Relaxed structures from a DFT study of one In atom on free-standing graphene with a six-atom hole (one ring) whose 6 rim atoms each carry one H

They can include metastable forms and reference structures, such as a clean host or a free molecule. Learned potentials proposed many of the starting structures, and made any amorphous part.

A slab (C66H6In, net moment 1 μB), relaxed in r2SCAN+rVV10:
73
Lattice="14.7285 0 0 -7.3642 12.7552 0 0 0 14" pbc="T T F"
H 1.572 0.936 5.686
H -5.794 11.82 5.708
C 3.692 0.717 5.995
C 2.478 1.439 5.981
C -4.884 11.314 5.984
C -3.671 12.037 5.998
C 4.916 1.421 6.118
C 2.454 2.837 6.118
C -4.909 9.918 6.123
C -2.447 11.333 6.119
C 6.141 0.707 6.173
C 7.361 1.416 6.248
C 4.907 2.835 6.173
C 3.674 3.545 6.187
C 6.132 3.542 6.233
C 1.214 3.557 6.194
C 1.221 4.971 6.242
C 3.674 4.964 6.246
C -3.69 7.791 6.248
C 8.585 7.783 6.244
C -3.689 9.21 6.19
C -1.231 9.212 6.235
C 8.577 9.197 6.199
C -2.456 9.92 6.175
C -0.003 11.338 6.249
C -1.222 12.047 6.173
C 8.582 0.707 6.309
H 0.001 1.812 6.262
C 7.359 2.835 6.259
C 9.811 2.834 6.339
C -0.006 2.89 6.256
C 8.581 3.544 6.297
C 11.034 3.546 6.346
C -1.221 3.55 6.321
C -1.233 4.968 6.298
C 6.132 4.958 6.264
C 8.583 4.956 6.287
C 11.037 4.963 6.31
C -2.463 5.673 6.3
C -0.007 5.673 6.275
C 2.451 5.676 6.255
C 4.9 5.669 6.272
C 7.356 5.661 6.278
C 9.814 5.666 6.286
C -2.464 7.086 6.273
C -0.008 7.093 6.279
C 2.45 7.089 6.288
C 4.901 7.081 6.301
C 7.357 7.081 6.276
C 9.815 7.079 6.256
C -1.232 7.797 6.266
C 1.219 7.799 6.288
C 3.673 7.792 6.312
C 6.132 7.786 6.3
C 1.218 9.211 6.299
C 3.67 9.209 6.348
C 6.143 9.204 6.324
C -0.005 9.919 6.261
C 2.447 9.92 6.341
C 7.359 9.864 6.262
H 7.366 10.942 6.273
C 1.218 12.047 6.31
C 11.036 0.721 6.428
C 9.808 1.42 6.362
C 12.254 2.83 6.382
C 4.891 9.925 6.382
C 2.444 11.334 6.363
C 4.854 11.307 6.449
C 3.672 12.034 6.428
H 13.15 0.913 6.514
C 12.218 1.448 6.452
H 5.786 11.843 6.504
In 2.493 0.028 8.314

A slab (C66H6In, net moment 1 μB), relaxed in r2SCAN+rVV10:
73
Lattice="14.7285 0 0 -7.3642 12.7552 0 0 0 14" pbc="T T F"
H 13.146 0.95 5.715
H 5.781 11.849 5.692
C 11.022 0.743 5.973
C 12.233 1.464 5.964
C 4.873 11.343 5.975
C 3.658 12.063 5.976
C 8.572 0.733 6.098
C 7.351 1.442 6.143
C 9.796 1.447 6.066
C 9.805 2.86 6.109
C 12.257 2.861 6.073
C -1.228 3.584 6.121
C 8.579 3.568 6.147
C 11.038 3.571 6.125
C 3.675 9.235 6.141
C 6.135 9.222 6.145
C 2.442 9.945 6.121
C 4.895 9.943 6.091
C -0.012 11.364 6.149
C 2.434 11.359 6.074
C 1.208 12.073 6.103
C 3.676 0.746 6.235
C 6.13 0.733 6.174
C 4.904 1.446 6.201
C 2.494 1.472 6.25
H -0.016 1.841 6.176
C -0.01 2.918 6.161
C 2.458 2.855 6.219
C 4.901 2.86 6.194
C 7.354 2.861 6.155
C 1.206 3.578 6.192
C 3.679 3.571 6.202
C 6.131 3.569 6.178
C -1.237 4.997 6.153
C 1.217 4.994 6.184
C 3.675 4.988 6.192
C 6.13 4.981 6.182
C 8.58 4.983 6.173
C 11.039 4.99 6.164
C -2.466 5.702 6.166
C -0.008 5.699 6.174
C 2.448 5.699 6.19
C 4.899 5.691 6.185
C 7.357 5.686 6.183
C 9.812 5.695 6.18
C -2.465 7.114 6.184
C -0.007 7.119 6.18
C 2.448 7.111 6.183
C 4.898 7.104 6.176
C 7.356 7.106 6.186
C 9.812 7.107 6.195
C -3.688 7.817 6.199
C -1.234 7.824 6.183
C 1.217 7.822 6.177
C 3.675 7.816 6.176
C 6.128 7.808 6.17
C 8.582 7.812 6.197
C -3.685 9.234 6.215
C -1.232 9.236 6.185
C 1.217 9.238 6.156
C 8.57 9.229 6.215
C -2.462 9.946 6.204
C -0.01 9.945 6.163
C 7.354 9.889 6.193
C -4.905 9.95 6.236
H 7.346 10.966 6.22
C -2.46 11.36 6.208
C -3.688 12.059 6.239
C -1.234 12.073 6.177
H 1.562 0.935 6.284
C -4.87 11.333 6.259
H -5.802 11.87 6.286
In 4.819 12.744 8.308

A slab (C66H6In, net moment 1 μB), relaxed in r2SCAN+rVV10:
73
Lattice="14.7285 0 0 -7.3642 12.7552 0 0 0 14" pbc="T T F"
H 7.399 10.954 5.71
H 5.787 11.882 5.688
C 6.153 9.222 5.991
C 4.909 9.94 5.983
C 7.383 9.913 5.985
C 4.892 11.351 5.965
C 11.054 0.752 6.134
C 4.92 7.107 6.143
C 3.694 7.815 6.14
C 6.15 7.811 6.102
C 3.688 9.232 6.094
C 8.607 9.235 6.108
C 2.468 9.947 6.139
C 2.47 11.37 6.147
C 3.692 12.072 6.081
C 6.157 0.739 6.243
C 8.601 0.74 6.197
H 13.17 0.931 6.18
C 7.377 1.448 6.224
C 9.825 1.453 6.179
C 12.241 1.475 6.175
C 7.378 2.868 6.226
C 9.832 2.867 6.206
C 12.277 2.858 6.223
C 6.156 3.576 6.236
C 8.602 3.578 6.219
C 11.055 3.576 6.218
C 3.7 4.993 6.238
C 6.154 4.988 6.211
C 8.605 4.99 6.215
C 11.06 4.995 6.228
C -2.44 5.703 6.235
C 2.473 5.701 6.237
C 4.923 5.696 6.2
C 7.379 5.697 6.195
C 9.837 5.701 6.219
C -2.436 7.114 6.226
C 0.018 7.12 6.231
C 2.47 7.112 6.197
C 7.379 7.112 6.151
C 9.84 7.115 6.207
C -3.661 7.82 6.209
C -1.206 7.825 6.227
C 1.242 7.824 6.206
C 8.61 7.825 6.165
C -3.656 9.236 6.201
C -1.203 9.24 6.224
C 1.243 9.24 6.188
C -4.877 9.95 6.167
C -2.434 9.949 6.223
C 0.017 9.948 6.213
C -4.845 11.339 6.216
C -2.432 11.363 6.237
C 0.018 11.37 6.217
H -5.781 11.871 6.233
C -1.206 12.076 6.237
C 1.241 12.08 6.194
C 3.701 0.752 6.29
C 2.521 1.475 6.328
C 4.931 1.451 6.267
H 0.014 1.845 6.333
C 0.016 2.922 6.305
C 2.484 2.861 6.309
C 4.927 2.865 6.261
C -1.201 3.582 6.264
C 1.234 3.582 6.302
C 3.704 3.576 6.272
C -1.21 4.997 6.252
C 1.243 4.996 6.266
C 0.017 5.7 6.252
C -3.665 12.062 6.254
H 1.59 0.937 6.365
In 6.102 10.611 8.312

A slab (C66H6In, net moment 1 μB), relaxed in r2SCAN+rVV10:
73
Lattice="14.7285 0 0 -7.3642 12.7552 0 0 0 14" pbc="T T F"
H 13.174 0.892 5.71
H 0.058 1.823 5.689
C 12.275 1.426 5.97
C 12.295 2.836 5.984
C 0.041 2.861 5.978
C -1.19 3.553 5.985
C 11.078 0.706 6.089
C 9.855 1.407 6.15
C 9.853 2.83 6.136
C 1.265 3.542 6.101
C 11.072 3.544 6.089
C -1.193 4.965 6.094
C 11.079 4.962 6.13
C -2.424 5.669 6.133
C 0.036 5.665 6.143
C 3.71 12.024 6.145
C 6.179 0.701 6.234
C 8.626 0.697 6.196
H 1.604 0.907 6.234
C 2.541 1.438 6.213
C 4.954 1.414 6.234
C 7.402 1.407 6.216
C 2.509 2.828 6.163
C 4.952 2.829 6.22
C 7.403 2.829 6.21
C 3.729 3.541 6.196
C 6.182 3.538 6.22
C 8.627 3.538 6.183
C 1.267 4.951 6.159
C 3.725 4.958 6.205
C 6.179 4.953 6.222
C 8.627 4.953 6.197
C 2.497 5.661 6.202
C 4.949 5.664 6.222
C 7.402 5.658 6.223
C 9.855 5.665 6.185
C -2.42 7.08 6.189
C 0.036 7.079 6.187
C 2.494 7.076 6.215
C 4.946 7.075 6.232
C 7.402 7.077 6.244
C 9.858 7.077 6.224
C -3.644 7.784 6.226
C -1.189 7.788 6.201
C 1.262 7.787 6.21
C 3.716 7.782 6.227
C 6.175 7.781 6.249
C -1.187 9.201 6.228
C 1.259 9.198 6.216
C 3.711 9.201 6.22
C 0.035 9.908 6.222
C 2.488 9.909 6.208
C 4.933 9.919 6.229
C 0.034 11.329 6.223
C 2.482 11.324 6.184
C 4.896 11.302 6.189
H 5.826 11.846 6.203
C -1.186 12.037 6.24
C 1.257 12.037 6.199
C 3.72 0.716 6.25
C 8.628 7.782 6.255
C -3.64 9.202 6.261
C 6.184 9.196 6.265
C 8.62 9.195 6.292
C -4.86 9.916 6.298
C -2.416 9.911 6.253
C 7.4 9.856 6.301
H 7.399 10.932 6.331
C -4.822 11.302 6.316
C -2.412 11.326 6.261
H -5.753 11.842 6.349
C -3.642 12.025 6.283
In -1.191 2.192 8.311

A slab (C66H6), relaxed in r2SCAN+rVV10:
72
Lattice="14.7285 0 0 -7.3642 12.7552 0 0 0 14" pbc="T T F"
C 6.159 0.738 6.998
C 8.602 0.738 6.991
C 3.703 0.752 7.01
C 11.058 0.752 6.989
H 1.59 0.939 7.028
H 13.171 0.938 6.996
C 7.38 1.445 6.995
C 2.521 1.477 7.02
C 4.931 1.452 7.004
C 9.829 1.452 6.991
C 12.239 1.476 6.996
H 0.016 1.847 7.03
C 0.016 2.923 7.02
C 2.485 2.862 7.017
C 4.928 2.866 7.004
C 7.38 2.868 6.995
C 9.833 2.865 6.994
C 12.276 2.861 7.002
C -1.202 3.584 7.01
C 1.234 3.584 7.017
C 3.705 3.576 7.008
C 6.158 3.576 6.998
C 8.603 3.576 6.994
C 11.056 3.576 6.998
C -1.211 4.998 7.004
C 1.243 4.998 7.008
C 3.7 4.996 7.002
C 6.156 4.988 6.995
C 8.604 4.988 6.993
C 11.06 4.996 6.997
C -2.442 5.704 6.998
C 0.016 5.701 7.003
C 2.474 5.704 7.002
C 4.924 5.7 6.995
C 7.38 5.693 6.991
C 9.837 5.7 6.993
C -2.441 7.115 6.995
C 0.016 7.122 6.997
C 2.473 7.115 6.995
C 4.922 7.112 6.989
C 7.38 7.114 6.987
C 9.839 7.112 6.99
C -3.664 7.82 6.991
C -1.208 7.827 6.995
C 1.24 7.827 6.994
C 3.696 7.82 6.989
C 6.154 7.817 6.984
C 8.607 7.817 6.987
C -3.659 9.239 6.991
C -1.206 9.239 6.993
C 1.238 9.239 6.991
C 3.691 9.239 6.984
C 6.163 9.231 6.978
C 8.598 9.231 6.984
C -2.437 9.95 6.994
C 0.016 9.947 6.992
C 2.469 9.95 6.986
C 7.38 9.892 6.976
C -4.88 9.954 6.99
C 4.911 9.954 6.978
H 7.38 10.968 6.97
C -4.843 11.339 6.997
C 4.875 11.339 6.976
C -2.433 11.364 6.998
C 0.016 11.37 6.993
C 2.465 11.364 6.986
H -5.775 11.877 6.998
H 5.807 11.877 6.971
C -3.662 12.063 7.002
C -1.206 12.077 6.996
C 1.238 12.077 6.99
C 3.693 12.063 6.983
